Relaxed structures: Fm-3m Rh2P(110) on Pm-3m ScPd3(110)

1 cell of Rh2P(110) on 1 of ScPd3(110), with [1-10] along [001]; the film is strained by +2.0% and +2.0% in the plane and −1.8% along its normal. The learned potential PET-MAD placed the film on the substrate, for up to three pairs of terminations. DFT then relaxed up to 6 Å on each side of the interface, with the rest of the substrate held and the rest of the film rigid, and the same atoms of each slab alone.

The interface (6 P, 15 Pd, 12 Rh and 5 Sc atoms), relaxed in r2SCAN+rVV10:
38
Lattice="3.9657 0 0 0 5.6084 0 0 0 38.4" pbc="T T F"
Pd 1.984 1.388 7.371
Pd 1.986 4.224 7.37
Sc 0.004 0.005 8.646
Pd 0.003 2.809 8.704
Pd 1.985 1.402 10.093
Pd 1.984 4.211 10.093
Sc 0.003 2.806 11.447
Pd 0.001 0.003 11.475
Pd 1.983 1.402 12.848
Pd 1.983 4.206 12.848
Sc 0 0 14.25
Pd 0 2.804 14.25
Pd 1.982 1.391 15.659
Pd 1.982 4.218 15.66
Sc 3.964 2.805 16.918
Pd 3.963 0.001 17.093
Pd 1.98 1.388 18.472
Pd 1.98 4.227 18.475
Pd 3.963 2.804 19.671
Sc 3.96 0.008 19.886
Rh 1.974 1.462 21.513
Rh 1.974 4.199 21.516
P 3.955 2.839 21.835
P 1.974 0.035 23.401
Rh 3.957 1.403 23.53
Rh 3.956 4.278 23.53
Rh 1.974 1.436 25.401
P 3.956 2.84 25.436
Rh 1.973 4.245 25.401
P 1.973 0.037 27.309
Rh 3.956 1.435 27.319
Rh 3.956 4.245 27.319
Rh 1.974 1.453 29.191
P 3.957 2.841 29.248
Rh 1.974 4.229 29.192
P 1.976 0.038 31.038
Rh 3.958 1.414 31.062
Rh 3.957 4.264 31.063

The strained slab of Fm-3m Rh2P(110) alone (6 P and 12 Rh atoms), relaxed in r2SCAN+rVV10:
18
Lattice="3.9657 0 0 0 5.6084 0 0 0 22.4" pbc="T T F"
Rh 1.967 1.462 6.489
P 3.95 2.848 6.503
Rh 1.968 4.232 6.489
P 1.967 0.043 8.311
Rh 3.95 1.436 8.363
Rh 3.95 4.26 8.363
Rh 1.967 1.443 10.244
P 3.95 2.847 10.249
Rh 1.967 4.252 10.244
P 1.967 0.044 12.14
Rh 3.95 1.441 12.15
Rh 3.949 4.252 12.151
Rh 1.967 1.459 14.023
Rh 1.967 4.235 14.024
P 3.951 2.848 14.08
P 1.969 0.044 15.869
Rh 3.952 1.421 15.894
Rh 3.95 4.271 15.895

The interface (6 P, 15 Pd, 12 Rh and 5 Sc atoms), relaxed in r2SCAN+rVV10:
38
Lattice="3.9657 0 0 0 5.6084 0 0 0 38.4" pbc="T T F"
Pd 0.001 0.001 7.386
Sc 0.003 2.81 7.467
Pd 1.984 1.414 8.621
Pd 1.983 4.198 8.621
Sc 3.965 0.002 10.094
Pd 0 2.808 10.08
Pd 1.982 1.4 11.477
Pd 1.983 4.21 11.478
Pd 0 0 12.87
Sc 0 2.804 12.87
Pd 1.983 1.402 14.272
Pd 1.983 4.206 14.272
Sc 3.965 5.604 15.642
Pd 3.965 2.802 15.677
Pd 1.982 1.401 17.049
Pd 1.982 4.194 17.06
Sc 3.965 2.801 18.438
Pd 3.964 5.593 18.46
Pd 1.981 1.324 19.757
Pd 1.981 4.246 19.787
Rh 3.964 1.319 21.601
P 1.981 2.719 21.643
Rh 3.964 4.063 21.611
Rh 1.981 1.302 23.492
Rh 1.981 4.132 23.499
P 3.964 5.517 23.458
Rh 3.964 1.31 25.385
P 1.981 2.709 25.389
Rh 3.964 4.109 25.387
Rh 1.981 1.304 27.292
Rh 1.98 4.114 27.293
P 3.964 5.514 27.282
Rh 3.964 1.322 29.165
P 1.982 2.71 29.222
Rh 3.964 4.098 29.166
Rh 1.983 1.284 31.036
Rh 1.982 4.133 31.037
P 0 5.515 31.011

The interface (6 P, 15 Pd, 12 Rh and 5 Sc atoms), relaxed in r2SCAN+rVV10:
38
Lattice="3.9657 0 0 0 5.6084 0 0 0 38.4" pbc="T T F"
Pd 1.984 4.182 7.001
Sc 0.005 5.601 8.243
Pd 0.002 2.769 8.304
Pd 1.984 1.384 9.572
Pd 1.985 4.202 9.655
Pd 0.001 0.025 11.011
Sc 0.002 2.805 11.018
Pd 1.983 1.402 12.406
Pd 1.983 4.206 12.406
Sc 0 0 13.808
Pd 0 2.804 13.808
Pd 1.983 1.402 15.216
Pd 1.983 4.223 15.219
Sc 0 2.801 16.511
Pd 0 0.001 16.638
Pd 1.983 1.397 18.027
Pd 1.983 4.204 18.011
Pd 0 2.79 19.301
Sc 3.965 0.038 19.387
Pd 1.983 3.911 20.72
Rh 0 2.142 21.863
P 1.983 0.687 21.982
Rh 0.001 5.044 22.078
Rh 1.983 2.05 23.835
P 0 3.434 23.854
Rh 1.984 4.83 23.884
Rh 0 2.04 25.75
P 1.983 0.642 25.764
Rh 0.001 4.849 25.764
Rh 1.983 2.046 27.668
P 0 3.447 27.657
Rh 1.984 4.844 27.667
Rh 0.001 2.03 29.541
Rh 0.001 4.862 29.54
P 1.984 0.642 29.597
Rh 1.984 2.066 31.412
P 0.003 3.447 31.386
Rh 1.985 4.824 31.411
